Relaxed structures from a DFT study of the reaction IrF* → Ir* + F* on Ir(211) precovered with 16.4 B per nm²

They can include metastable forms and reference structures, such as a clean host or a free molecule. Learned potentials proposed many of the starting structures, and made any amorphous part.

A slab (B18Ir72), relaxed in rev-vdW-DF2 with the first 36 atoms held:
90
Lattice="10.5678 0 0 -2.1136 10.3543 0 0 0 25" pbc="T T F"
Ir 9.511 0.863 6
Ir 7.397 2.589 6
Ir 5.284 4.314 6
Ir 3.17 6.04 6
Ir 1.057 7.766 6
Ir -1.057 9.492 6
Ir 3.523 0 6.788
Ir 1.409 1.726 6.788
Ir -0.705 3.451 6.788
Ir 7.75 5.177 6.788
Ir 5.636 6.903 6.788
Ir 3.523 8.629 6.788
Ir 5.988 0.863 7.575
Ir 3.875 2.589 7.575
Ir 1.761 4.314 7.575
Ir -0.352 6.04 7.575
Ir 8.102 7.766 7.575
Ir 5.988 9.492 7.575
Ir 0 0 8.363
Ir 8.454 1.726 8.363
Ir 6.341 3.451 8.363
Ir 4.227 5.177 8.363
Ir 2.114 6.903 8.363
Ir 0 8.629 8.363
Ir 2.466 0.863 9.151
Ir 0.352 2.589 9.151
Ir 8.806 4.314 9.151
Ir 6.693 6.04 9.151
Ir 4.579 7.766 9.151
Ir 2.466 9.492 9.151
Ir 7.045 0 9.938
Ir 4.932 1.726 9.938
Ir 2.818 3.451 9.938
Ir 0.705 5.177 9.938
Ir -1.409 6.903 9.938
Ir 7.045 8.629 9.938
Ir 9.504 0.856 10.678
Ir 7.391 2.561 10.707
Ir 5.281 4.312 10.696
Ir 3.15 6.021 10.691
Ir 1.047 7.758 10.695
Ir -1.064 9.489 10.676
Ir 1.424 1.732 11.477
Ir 9.859 3.434 11.489
Ir 7.737 5.176 11.473
Ir 5.643 6.885 11.481
Ir 3.511 8.607 11.479
Ir 1.376 10.34 11.483
Ir 8.069 7.739 12.25
Ir 5.979 0.843 12.281
Ir 3.878 2.599 12.263
Ir 1.752 4.304 12.279
Ir -0.38 6.038 12.274
Ir 5.976 9.45 12.269
Ir 4.245 5.196 13.048
Ir 0.017 0.047 13.075
Ir 6.352 3.449 13.051
Ir 2.156 6.9 13.13
Ir -0.016 8.703 13.148
Ir 8.435 1.695 13.18
Ir 0.326 2.579 13.836
Ir 8.749 4.264 13.76
Ir 4.597 7.728 13.813
Ir 2.47 9.483 13.845
Ir 2.436 0.848 13.948
B 0.439 7.093 14.327
B 8.312 8.774 14.307
B 6.874 9.936 14.33
Ir 5 1.792 14.654
Ir 8.99 6.868 14.667
B 5.086 3.883 14.816
Ir 0.621 5.089 14.797
Ir 4.872 10.335 14.821
Ir 2.972 3.676 14.92
Ir 6.496 5.408 15.022
B 7.17 2.16 15.068
B 4.262 5.432 15.33
B 2.436 5.859 15.304
Ir 6.696 8.243 15.544
B 7.762 3.651 15.639
B 1.58 2.099 15.654
B 3.499 7.09 15.743
B 4.108 0.129 15.798
B 3.181 1.556 15.821
B 8.417 5.223 15.845
B 5.164 6.796 15.914
B 3.075 9.209 15.889
B 0.228 2.955 15.959
B 9.563 3.996 15.97
B 4.567 8.417 16.023
